Relaxed surfaces of Sr4SnAs4 (P-43n)

Miller indices refer to the conventional cell with roughly a = 12.9 Å. A slab's termination, or an adsorbate's site, needn't be the most stable one. Unless it was free, the lattice is the bulk crystal's, which may come from another functional.

A (100) slab with As6Sr8 beyond the crystal's formula (As94Sn22Sr96, net moment 3.2 μB), relaxed in r2SCAN+rVV10:
212
Lattice="13.0119 0 0 0 26.0238 0 0 0 32.2016" pbc="T T F"
Sr 8.541 8.312 7.75
Sr 1.222 1.803 7.826
Sr 4.505 4.683 7.773
As 1.409 4.89 7.809
As 11.611 7.936 7.82
Sr 1.427 14.86 7.816
Sr 4.441 17.707 7.757
As 1.379 17.867 7.779
As 11.555 21.284 7.821
Sr 8.5 21.45 7.788
Sr 11.768 24.298 7.819
Sr 11.765 10.896 7.936
As 8.421 11.608 7.938
As 4.641 1.508 8.004
Sr 7.756 1.902 7.978
As 7.986 5.019 8.04
As 5.004 8.004 8.03
Sr 5.252 11.109 7.961
As 4.582 14.477 8.01
As 8.066 17.976 8.013
As 5.009 20.974 8.025
Sr 5.181 24.102 7.979
As 8.277 24.598 8.019
As 11.133 1.598 8.119
As 1.815 11.419 8.09
Sr 7.567 14.851 8.093
As 1.857 24.431 8.114
Sr 1.652 21.048 8.229
Sr 11.279 4.882 8.291
Sr 1.721 8.027 8.284
Sr 11.356 18.308 8.261
Sn 10.007 13.164 9.398
Sn 6.504 6.525 9.547
Sn 6.543 19.479 9.505
Sn 3.237 0.022 9.61
Sn 9.736 0.006 9.622
Sn 3.214 12.96 9.643
Sr 1.877 17.724 10.831
Sr 1.889 4.748 10.879
Sr 11.112 8.217 10.883
Sr 11.115 21.356 10.879
As 1.819 1.605 11.104
As 5.012 5.044 11.086
As 7.989 8.041 11.055
As 11.151 11.426 11.09
As 8.399 14.477 11.135
As 1.745 14.571 11.074
As 5.022 18.018 11.051
As 7.993 20.994 11.063
As 11.17 24.471 11.128
As 8.315 1.487 11.227
Sr 7.892 11.216 11.235
As 4.738 11.56 11.198
As 4.653 24.546 11.213
Sr 5.23 1.91 11.355
Sr 8.395 4.629 11.446
As 1.488 8.092 11.433
Sr 5.239 14.903 11.352
Sr 8.422 17.632 11.441
As 11.536 17.872 11.393
As 1.461 21.106 11.4
Sr 4.601 21.37 11.403
Sr 7.738 24.135 11.353
Sr 11.738 1.751 11.491
As 11.529 4.894 11.452
Sr 4.625 8.411 11.453
Sr 1.215 11.216 11.487
Sr 1.262 24.257 11.466
Sr 11.691 14.708 11.672
Sn 13.003 19.496 12.801
Sn 0.005 6.498 12.851
Sr 1.885 1.895 14.224
Sr 4.764 5.267 14.21
Sr 8.239 7.776 14.182
Sr 11.103 11.099 14.223
Sr 1.905 14.905 14.218
As 1.598 18.04 14.247
Sr 4.763 18.269 14.177
Sr 8.243 20.767 14.19
Sr 11.119 24.114 14.235
As 1.606 5.037 14.278
As 11.407 7.972 14.269
Sr 4.628 11.75 14.346
Sr 8.361 14.269 14.339
As 11.409 20.958 14.262
Sr 8.387 1.25 14.363
Sr 4.614 24.757 14.355
As 5.027 1.84 14.51
As 7.968 11.175 14.469
As 5.045 14.848 14.497
As 7.981 24.172 14.505
As 11.511 1.492 14.619
As 8.101 4.679 14.615
As 4.897 8.359 14.627
As 1.494 11.511 14.599
As 8.115 17.675 14.616
As 4.902 21.355 14.601
As 1.489 24.511 14.603
As 11.476 14.522 14.693
Sr 11.255 4.615 14.838
Sr 1.749 8.383 14.844
Sr 1.739 21.381 14.825
Sr 11.268 17.659 14.865
Sn 6.506 3.267 16.101
Sn 6.506 9.765 16.101
Sn 0 12.993 16.101
Sn 6.506 16.288 16.101
Sn 6.506 22.75 16.101
Sn 0 26.014 16.101
Sr 1.744 17.659 17.336
Sr 1.757 4.615 17.364
Sr 11.263 8.383 17.357
Sr 11.273 21.381 17.376
As 1.536 14.522 17.508
As 1.501 1.492 17.582
As 4.911 4.679 17.587
As 8.115 8.359 17.575
As 11.518 11.511 17.602
As 4.897 17.675 17.585
As 8.109 21.355 17.6
As 11.523 24.511 17.599
As 7.985 1.84 17.692
As 5.044 11.175 17.733
As 7.967 14.848 17.704
As 5.031 24.172 17.696
Sr 4.625 1.25 17.838
Sr 8.398 24.757 17.846
As 11.406 5.037 17.923
As 1.605 7.972 17.933
Sr 8.384 11.75 17.856
Sr 4.651 14.269 17.863
As 1.602 20.958 17.939
Sr 11.126 1.895 17.977
Sr 8.248 5.267 17.992
Sr 4.773 7.776 18.019
Sr 1.909 11.099 17.978
Sr 11.107 14.905 17.984
As 11.414 18.04 17.955
Sr 8.249 18.269 18.025
Sr 4.768 20.767 18.012
Sr 1.893 24.114 17.966
Sn 13.007 6.498 19.35
Sn 0.009 19.496 19.401
Sr 1.321 14.708 20.53
Sr 1.274 1.751 20.711
As 1.483 4.894 20.749
Sr 8.387 8.411 20.748
Sr 11.797 11.216 20.715
Sr 11.75 24.257 20.735
Sr 7.782 1.91 20.846
Sr 4.617 4.629 20.755
As 11.524 8.092 20.769
Sr 7.773 14.903 20.85
Sr 4.59 17.632 20.761
As 1.475 17.872 20.809
As 11.551 21.106 20.802
Sr 8.411 21.37 20.799
Sr 5.274 24.135 20.849
As 4.697 1.487 20.974
Sr 5.119 11.216 20.966
As 8.274 11.56 21.003
As 8.359 24.546 20.989
As 11.193 1.605 21.097
As 8 5.044 21.115
As 5.023 8.041 21.146
As 1.861 11.426 21.111
As 4.613 14.477 21.067
As 11.267 14.571 21.127
As 5.019 20.994 21.139
As 1.842 24.471 21.074
As 7.99 18.018 21.15
Sr 11.123 4.748 21.322
Sr 1.899 8.217 21.319
Sr 1.897 21.356 21.323
Sr 11.135 17.724 21.371
Sn 3.276 0.006 22.58
Sn 9.775 0.022 22.592
Sn 9.798 12.96 22.559
Sn 6.508 6.525 22.655
Sn 6.469 19.479 22.696
Sn 3.005 13.164 22.804
Sr 1.733 4.882 23.91
Sr 11.29 8.027 23.918
Sr 1.656 18.308 23.941
Sr 11.36 21.048 23.973
As 1.879 1.598 24.082
As 11.197 11.419 24.112
Sr 5.445 14.851 24.108
As 11.155 24.431 24.088
As 8.371 1.508 24.197
Sr 5.256 1.902 24.223
As 5.026 5.019 24.161
As 8.008 8.004 24.171
Sr 7.76 11.109 24.24
As 8.43 14.477 24.192
As 4.946 17.976 24.188
As 8.003 20.974 24.176
Sr 7.831 24.102 24.222
As 4.735 24.598 24.182
Sr 1.247 10.896 24.266
As 4.591 11.608 24.264
Sr 11.79 1.803 24.375
Sr 8.507 4.683 24.428
As 11.603 4.89 24.393
As 1.401 7.936 24.382
Sr 11.585 14.86 24.385
Sr 8.571 17.707 24.445
As 11.633 17.867 24.422
As 1.457 21.284 24.38
Sr 4.512 21.45 24.414
Sr 1.244 24.298 24.382
Sr 4.471 8.312 24.452

A (100) slab with As2Sn4Sr6 beyond the crystal's formula (As90Sn26Sr94, net moment 1.9 μB), relaxed in r2SCAN+rVV10:
210
Lattice="13.0119 0 0 0 26.0238 0 0 0 34.9178" pbc="T T F"
Sn 0.05 6.483 7.282
Sn 0.009 19.517 7.313
As 1.499 18.178 9.033
As 11.45 7.833 9.096
Sr 8.356 8 9.102
Sr 11.238 11.012 9.136
Sr 1.844 14.988 9.138
Sr 4.699 18.28 9.142
As 11.462 20.807 9.058
Sr 2.104 1.958 9.231
As 1.469 5.029 9.166
Sr 11.461 23.816 9.182
As 5.078 1.814 9.345
Sr 4.632 11.724 9.333
Sr 8.239 20.507 9.306
Sr 4.571 5.13 9.381
As 4.999 8.261 9.42
As 8.015 11.139 9.399
As 1.507 11.513 9.426
Sr 8.398 14.241 9.352
As 11.532 14.471 9.407
As 4.999 14.831 9.36
As 8.106 17.538 9.421
As 5.028 21.395 9.397
As 1.389 24.618 9.365
Sr 4.454 24.759 9.395
Sr 1.694 8.286 9.696
Sr 11.317 17.613 9.808
Sr 1.799 21.37 9.79
Sr 11.538 4.865 9.868
Sn 6.977 3.167 10.548
Sn 12.766 0.308 10.694
Sn 6.74 22.985 10.72
Sn 0.015 13.011 10.942
Sn 6.489 9.699 11
Sn 6.469 16.25 10.964
Sr 11.247 8.382 12.223
Sr 1.763 17.688 12.229
Sr 1.841 4.6 12.301
Sr 11.246 21.395 12.267
As 11.468 24.566 12.279
As 1.463 1.498 12.378
As 5.017 4.599 12.386
As 8.124 8.214 12.378
As 11.542 11.494 12.449
As 1.473 14.568 12.427
As 4.902 17.762 12.386
As 8.121 21.368 12.375
As 5.05 24.208 12.465
Sr 4.784 1.402 12.578
As 8.058 1.888 12.608
As 5.033 11.154 12.572
As 7.957 14.836 12.586
Sr 8.404 11.738 12.701
Sr 4.594 14.257 12.71
Sr 4.88 20.941 12.719
Sr 1.797 24.323 12.705
Sr 4.752 7.668 12.834
As 1.595 7.965 12.79
Sr 1.882 11.085 12.823
As 11.402 18.047 12.841
As 1.629 21.056 12.829
Sr 8.348 24.838 12.797
As 11.312 4.996 12.873
Sr 11.12 14.889 12.856
Sr 8.234 18.251 12.869
Sr 11.127 1.854 13.031
Sr 8.095 5.101 12.982
Sn 12.993 6.495 14.195
Sn 0.018 19.546 14.226
Sr 1.29 1.74 15.519
Sr 4.624 4.605 15.532
Sr 8.409 8.372 15.544
Sr 4.621 17.68 15.53
Sr 8.396 21.413 15.536
Sr 11.753 24.291 15.533
As 1.462 4.898 15.606
As 11.551 8.107 15.629
Sr 11.764 11.263 15.575
Sr 1.257 14.768 15.562
As 1.48 17.925 15.617
As 11.543 21.144 15.628
Sr 5.238 24.158 15.632
Sr 5.254 11.111 15.723
Sr 7.757 14.911 15.734
As 4.666 1.464 15.817
Sr 7.765 1.874 15.755
As 5.028 7.998 15.945
As 8.351 11.523 15.861
As 4.663 14.501 15.86
As 5.039 21.025 15.913
As 1.831 24.43 15.924
As 8.357 24.538 15.895
As 8.03 4.993 16.039
As 1.845 11.41 15.969
As 11.176 14.617 15.991
As 8.004 18.038 15.98
As 11.21 1.592 16.066
Sr 11.134 4.755 16.239
Sr 1.897 8.244 16.194
Sr 11.12 17.784 16.213
Sr 1.929 21.309 16.185
Sn 3.244 26.007 17.413
Sn 6.506 6.51 17.459
Sn 3.25 13.012 17.455
Sn 9.762 13.012 17.463
Sn 6.506 19.554 17.459
Sn 9.768 26.007 17.505
Sr 1.878 4.755 18.679
Sr 11.115 8.244 18.724
Sr 1.892 17.784 18.705
Sr 11.083 21.309 18.733
As 1.802 1.592 18.851
As 4.982 4.993 18.879
As 11.167 11.41 18.948
As 1.836 14.617 18.927
As 5.008 18.038 18.938
As 7.984 7.998 18.973
As 7.973 21.025 19.005
As 11.181 24.43 18.994
As 4.655 24.538 19.023
As 8.346 1.464 19.1
As 4.661 11.523 19.057
As 8.349 14.501 19.058
Sr 5.247 1.874 19.163
Sr 7.758 11.111 19.195
Sr 5.255 14.911 19.184
As 11.55 4.898 19.311
As 1.461 8.107 19.289
Sr 1.248 11.263 19.343
As 11.532 17.925 19.301
As 1.469 21.144 19.29
Sr 7.773 24.158 19.286
Sr 11.721 1.74 19.399
Sr 8.388 4.605 19.386
Sr 4.603 8.372 19.374
Sr 11.755 14.768 19.356
Sr 8.391 17.68 19.388
Sr 4.616 21.413 19.382
Sr 1.259 24.291 19.385
Sn 0.019 6.495 20.723
Sn 12.994 19.546 20.692
Sr 1.885 1.854 21.887
Sr 4.917 5.101 21.936
As 1.7 4.996 22.044
Sr 4.778 18.251 22.049
Sr 8.26 7.668 22.084
As 11.417 7.965 22.128
Sr 11.13 11.085 22.095
Sr 1.892 14.889 22.062
As 1.61 18.047 22.077
As 11.383 21.056 22.089
Sr 4.664 24.838 22.121
Sr 4.608 11.738 22.217
Sr 8.418 14.257 22.208
Sr 8.131 20.941 22.199
Sr 11.215 24.323 22.213
Sr 8.227 1.402 22.34
As 4.954 1.888 22.31
As 7.979 11.154 22.346
As 5.055 14.836 22.332
As 11.549 1.498 22.54
As 7.995 4.599 22.532
As 4.888 8.214 22.54
As 1.47 11.494 22.469
As 11.539 14.568 22.491
As 8.11 17.762 22.531
As 4.891 21.368 22.543
As 7.962 24.208 22.453
Sr 11.171 4.6 22.617
As 1.544 24.566 22.639
Sr 1.765 8.382 22.695
Sr 11.248 17.688 22.689
Sr 1.766 21.395 22.651
Sn 6.523 9.699 23.918
Sn 12.997 13.011 23.976
Sn 6.543 16.25 23.954
Sn 0.245 0.308 24.223
Sn 6.272 22.985 24.197
Sn 6.034 3.167 24.37
Sr 1.474 4.865 25.05
Sr 1.695 17.613 25.109
Sr 11.213 21.37 25.128
Sr 11.318 8.286 25.222
Sr 8.441 5.13 25.537
As 8.013 8.261 25.498
As 4.997 11.139 25.519
As 11.505 11.513 25.491
As 1.48 14.471 25.51
As 4.906 17.538 25.497
As 7.984 21.395 25.521
Sr 8.558 24.759 25.523
As 7.934 1.814 25.573
Sr 8.38 11.724 25.585
Sr 4.614 14.241 25.566
As 8.013 14.831 25.558
Sr 4.773 20.507 25.611
As 11.622 24.618 25.553
Sr 10.908 1.958 25.686
Sr 1.551 23.816 25.736
As 11.543 5.029 25.752
As 1.562 7.833 25.822
Sr 4.656 8 25.815
Sr 1.773 11.012 25.782
Sr 11.168 14.988 25.78
Sr 8.313 18.28 25.776
As 11.513 18.178 25.885
As 1.55 20.807 25.86
Sn 12.961 6.483 27.636
Sn 13.003 19.517 27.605

A (100) slab with As2Sn6 beyond the crystal's formula (As66Sn22Sr64, net moment 1.7 μB), relaxed in r2SCAN+rVV10:
152
Lattice="13.0119 0 0 0 26.0238 0 0 0 31.6251" pbc="T T F"
Sn 6.708 19.604 8.89
Sn 6.485 6.505 8.974
Sn 9.558 25.949 9.009
Sn 3.114 25.994 9.029
Sn 3.296 12.965 9.076
Sn 9.825 13.063 9.06
As 9.354 23.079 9.23
Sr 1.945 4.736 10.542
Sr 11.246 21.068 10.528
Sr 11.015 8.28 10.559
Sr 2.138 17.773 10.582
As 1.81 1.552 10.699
As 5.097 5.085 10.727
As 7.872 7.915 10.726
As 11.099 11.455 10.74
As 7.994 21.391 10.658
As 2.025 14.59 10.751
As 5.324 18.262 10.792
As 10.936 24.272 10.806
As 8.342 1.422 10.88
As 4.609 11.569 10.889
As 8.456 14.412 10.876
As 4.423 24.637 10.885
As 11.516 4.944 11.036
As 1.457 8.051 11.033
Sr 11.661 1.781 11.145
Sr 5.173 1.913 11.107
Sr 7.754 11.121 11.11
Sr 5.329 14.942 11.14
As 11.611 17.892 11.057
As 1.487 21.035 11.056
Sr 4.636 21.439 11.095
Sr 8.454 17.553 11.151
Sr 8.367 4.608 11.262
Sr 4.609 8.393 11.273
Sr 1.238 11.224 11.264
Sr 11.87 14.755 11.272
Sr 1.207 24.199 11.278
Sr 7.479 24.415 11.345
Sn 12.996 6.499 12.483
Sn 0.07 19.425 12.537
Sr 1.849 1.898 13.858
Sr 4.748 5.242 13.911
Sr 8.238 7.753 13.909
Sr 11.108 11.096 13.914
Sr 1.931 14.901 13.924
Sr 4.842 18.328 13.896
Sr 8.282 20.838 13.857
As 1.597 5.029 13.951
As 11.389 7.955 13.953
As 1.702 18.019 13.968
As 11.439 20.912 13.968
Sr 11.115 24.032 13.96
Sr 8.432 1.286 14.086
Sr 4.613 11.757 14.065
Sr 8.405 14.277 14.069
Sr 4.536 24.761 14.097
As 5.016 1.835 14.213
As 7.968 11.176 14.209
As 5.054 14.862 14.224
As 11.552 1.453 14.252
As 1.493 11.495 14.329
As 11.526 14.504 14.325
As 8.124 17.724 14.329
As 4.941 21.409 14.267
As 8.04 24.223 14.328
As 1.452 24.48 14.322
As 8.127 4.661 14.364
As 4.882 8.329 14.376
Sr 1.763 21.335 14.549
Sr 11.293 4.625 14.551
Sr 1.715 8.349 14.557
Sr 11.255 17.638 14.557
Sn 6.506 3.249 15.813
Sn 6.506 9.756 15.813
Sn 0 13.002 15.813
Sn 6.506 16.305 15.813
Sn 6.506 22.78 15.813
Sn 0 26.01 15.813
Sr 1.719 4.625 17.075
Sr 11.296 8.349 17.068
Sr 1.757 17.638 17.068
Sr 11.249 21.335 17.076
As 8.13 8.329 17.249
As 4.885 4.661 17.261
As 11.519 11.495 17.296
As 1.486 14.504 17.3
As 4.888 17.724 17.296
As 4.972 24.223 17.297
As 11.56 24.48 17.303
As 1.46 1.453 17.373
As 7.996 1.835 17.412
As 5.044 11.176 17.416
As 7.958 14.862 17.401
As 8.071 21.409 17.358
Sr 4.58 1.286 17.539
Sr 8.475 24.761 17.528
Sr 8.399 11.757 17.56
Sr 4.607 14.277 17.556
As 11.415 5.029 17.674
Sr 8.264 5.242 17.714
Sr 4.774 7.753 17.717
As 1.622 7.955 17.672
Sr 1.904 11.096 17.711
Sr 11.081 14.901 17.701
As 11.31 18.019 17.657
Sr 8.17 18.328 17.729
As 1.573 20.912 17.657
Sr 1.897 24.032 17.665
Sr 11.163 1.898 17.767
Sr 4.729 20.838 17.768
Sn 0.016 6.499 19.142
Sn 12.942 19.425 19.088
Sr 11.805 24.199 20.348
Sr 5.532 24.415 20.28
Sr 4.645 4.608 20.363
Sr 8.403 8.393 20.352
Sr 11.774 11.224 20.361
Sr 1.142 14.755 20.354
Sr 1.351 1.781 20.48
Sr 7.838 1.913 20.519
Sr 5.258 11.121 20.516
Sr 7.683 14.942 20.486
Sr 4.558 17.553 20.474
Sr 8.376 21.439 20.53
As 1.496 4.944 20.589
As 11.555 8.051 20.592
As 1.401 17.892 20.568
As 11.525 21.035 20.569
As 4.67 1.422 20.745
As 8.403 11.569 20.736
As 4.555 14.412 20.749
As 8.588 24.637 20.74
As 7.688 18.262 20.833
As 2.076 24.272 20.819
As 11.202 1.552 20.926
As 7.915 5.085 20.898
As 5.14 7.915 20.899
As 1.913 11.455 20.885
As 10.987 14.59 20.874
Sr 10.874 17.773 21.043
As 5.018 21.391 20.967
Sr 11.067 4.736 21.083
Sr 1.997 8.28 21.066
Sr 1.766 21.068 21.097
As 3.658 23.079 22.395
Sn 9.716 12.965 22.549
Sn 3.187 13.063 22.565
Sn 3.454 25.949 22.616
Sn 9.898 25.994 22.596
Sn 6.527 6.505 22.651
Sn 6.304 19.604 22.735

A (100) slab with As2Sr4 beyond the crystal's formula (As46Sn11Sr48, net moment 0.5 μB), relaxed in r2SCAN+rVV10:
105
Lattice="13.0119 0 0 0 13.0119 0 0 0 32.2016" pbc="T T F"
As 8.189 1.39 7.788
Sr 11.177 1.436 7.817
Sr 8.319 4.443 7.761
Sr 4.59 8.508 7.762
As 4.886 11.531 7.838
Sr 1.99 11.745 7.932
As 11.543 4.569 8.024
As 5.036 5.002 8.019
Sr 1.91 5.215 7.966
As 8.043 8.046 8.009
As 1.339 8.372 7.96
As 1.592 1.814 8.102
Sr 11.161 7.54 8.101
Sr 5.036 1.636 8.222
Sr 7.814 11.352 8.258
Sn 12.814 9.97 9.43
Sn 6.528 6.538 9.5
Sn 0.052 3.208 9.66
Sr 8.312 1.884 10.834
Sr 4.712 11.097 10.887
As 4.98 7.972 11.043
As 11.459 1.741 11.093
As 7.99 5.029 11.06
As 1.534 11.135 11.118
As 1.469 4.722 11.205
Sr 1.785 7.87 11.242
As 11.522 8.371 11.161
As 4.937 1.476 11.396
Sr 4.633 4.622 11.409
Sr 11.112 5.225 11.364
Sr 8.381 8.406 11.444
As 8.156 11.526 11.408
Sr 1.809 1.208 11.483
Sr 11.314 11.693 11.693
Sn 6.536 13.01 12.801
Sr 11.124 1.907 14.227
Sr 7.746 4.761 14.185
Sr 5.238 8.235 14.172
Sr 1.925 11.099 14.239
As 7.989 1.597 14.253
Sr 1.276 4.624 14.345
Sr 11.761 8.356 14.349
As 5.068 11.41 14.258
As 11.18 5.045 14.505
As 1.849 7.967 14.47
As 1.52 1.489 14.6
As 4.659 4.893 14.616
As 8.335 8.111 14.619
As 11.506 11.47 14.708
Sr 4.655 1.737 14.83
Sr 8.368 11.262 14.861
Sn 0.029 0 16.101
Sn 3.262 6.506 16.101
Sn 9.73 6.506 16.101
Sr 8.368 1.75 17.341
Sr 4.655 11.275 17.371
As 11.506 1.542 17.494
As 8.335 4.901 17.582
As 4.659 8.119 17.586
As 1.52 11.523 17.602
As 1.849 5.045 17.731
As 11.18 7.967 17.696
As 5.068 1.602 17.943
Sr 11.761 4.655 17.853
Sr 1.276 8.388 17.857
As 7.989 11.414 17.948
Sr 1.925 1.913 17.963
Sr 5.238 4.777 18.03
Sr 7.746 8.25 18.016
Sr 11.124 11.105 17.975
Sn 6.536 0.002 19.4
Sr 11.314 1.319 20.508
Sr 1.809 11.804 20.718
As 8.156 1.486 20.793
Sr 8.381 4.606 20.758
Sr 11.112 7.787 20.838
Sr 4.633 8.389 20.793
As 4.937 11.536 20.805
As 11.522 4.641 21.04
Sr 1.785 5.142 20.959
As 1.469 8.29 20.996
As 1.534 1.877 21.083
As 7.99 7.983 21.142
As 11.459 11.271 21.109
As 4.98 5.04 21.159
Sr 4.712 1.915 21.315
Sr 8.312 11.128 21.368
Sn 0.052 9.803 22.542
Sn 6.528 6.474 22.702
Sn 12.814 3.042 22.772
Sr 7.814 1.66 23.944
Sr 5.036 11.376 23.979
Sr 11.161 5.472 24.101
As 1.592 11.197 24.1
As 1.339 4.64 24.242
As 8.043 4.965 24.192
Sr 1.91 7.797 24.235
As 5.036 8.01 24.183
As 11.543 8.442 24.177
Sr 1.99 1.266 24.27
As 4.886 1.481 24.364
Sr 4.59 4.503 24.44
Sr 8.319 8.569 24.441
As 8.189 11.622 24.414
Sr 11.177 11.576 24.385

A (100) slab with As4Sr4 beyond the crystal's formula (As48Sn11Sr48, net moment 2.1 μB), relaxed in r2SCAN+rVV10:
107
Lattice="13.0119 0 0 0 13.0119 0 0 0 32.2016" pbc="T T F"
As 7.919 1.597 7.806
Sr 11.005 1.842 7.777
Sr 7.734 4.688 7.821
Sr 5.278 8.324 7.821
Sr 2.007 11.17 7.777
As 5.093 11.415 7.806
As 1.499 1.483 8.042
Sr 1.286 4.6 7.975
As 11.183 5.024 7.996
As 1.829 7.988 7.996
Sr 11.726 8.411 7.975
As 11.513 11.529 8.042
As 4.637 4.904 8.105
As 8.375 8.108 8.105
Sr 4.805 1.541 8.262
Sr 8.207 11.471 8.262
Sn 0 0 9.557
Sn 3.263 6.524 9.598
Sn 9.749 6.488 9.598
Sr 8.395 1.758 10.863
Sr 4.617 11.254 10.863
As 11.52 1.487 11.082
As 8.332 4.906 11.096
As 4.68 8.106 11.096
As 1.492 11.525 11.082
As 1.834 5.042 11.211
As 11.178 7.97 11.211
Sr 11.754 4.614 11.349
Sr 1.258 8.398 11.349
As 5.036 1.604 11.423
Sr 1.909 1.884 11.441
Sr 11.103 11.128 11.441
As 7.976 11.408 11.423
Sr 5.237 4.75 11.469
Sr 7.775 8.262 11.469
Sn 6.506 0 12.84
Sr 11.27 1.25 14.2
Sr 8.393 4.607 14.217
Sr 4.619 8.405 14.217
Sr 1.742 11.762 14.2
As 8.11 1.465 14.27
As 4.902 11.547 14.27
Sr 1.888 5.25 14.357
Sr 11.124 7.762 14.357
As 11.535 4.665 14.505
As 1.477 8.347 14.505
As 1.602 1.842 14.613
As 5.012 5.009 14.605
As 8 8.003 14.605
As 11.41 11.17 14.613
Sr 4.759 1.885 14.84
Sr 8.253 11.127 14.84
Sn 0 3.244 16.101
Sn 6.506 6.506 16.101
Sn 0 9.767 16.101
Sr 8.253 1.885 17.362
Sr 4.759 11.127 17.362
As 11.41 1.842 17.588
As 8 5.009 17.597
As 5.012 8.003 17.597
As 1.602 11.17 17.588
As 1.477 4.665 17.697
As 11.535 8.347 17.697
Sr 11.124 5.25 17.844
Sr 1.888 7.762 17.844
As 4.902 1.465 17.931
As 8.11 11.547 17.931
Sr 1.742 1.25 18.001
Sr 4.619 4.607 17.985
Sr 8.393 8.405 17.985
Sr 11.27 11.762 18.001
Sn 6.506 0 19.362
Sr 7.775 4.75 20.732
Sr 5.237 8.262 20.732
As 7.976 1.604 20.779
Sr 11.103 1.884 20.76
Sr 1.909 11.128 20.76
As 5.036 11.408 20.779
Sr 1.258 4.614 20.853
Sr 11.754 8.398 20.853
As 11.178 5.042 20.991
As 1.834 7.97 20.991
As 1.492 1.487 21.119
As 4.68 4.906 21.105
As 8.332 8.106 21.105
As 11.52 11.525 21.119
Sr 4.617 1.758 21.339
Sr 8.395 11.254 21.339
Sn 0 0 22.645
Sn 3.263 6.488 22.604
Sn 9.749 6.524 22.604
Sr 8.207 1.541 23.94
Sr 4.805 11.471 23.94
As 8.375 4.904 24.097
As 4.637 8.108 24.097
As 11.513 1.483 24.16
Sr 11.726 4.6 24.227
As 1.829 5.024 24.205
As 11.183 7.988 24.205
Sr 1.286 8.411 24.227
As 1.499 11.529 24.16
As 5.093 1.597 24.396
Sr 2.007 1.842 24.424
Sr 5.278 4.688 24.381
Sr 7.734 8.324 24.381
Sr 11.005 11.17 24.424
As 7.919 11.415 24.396
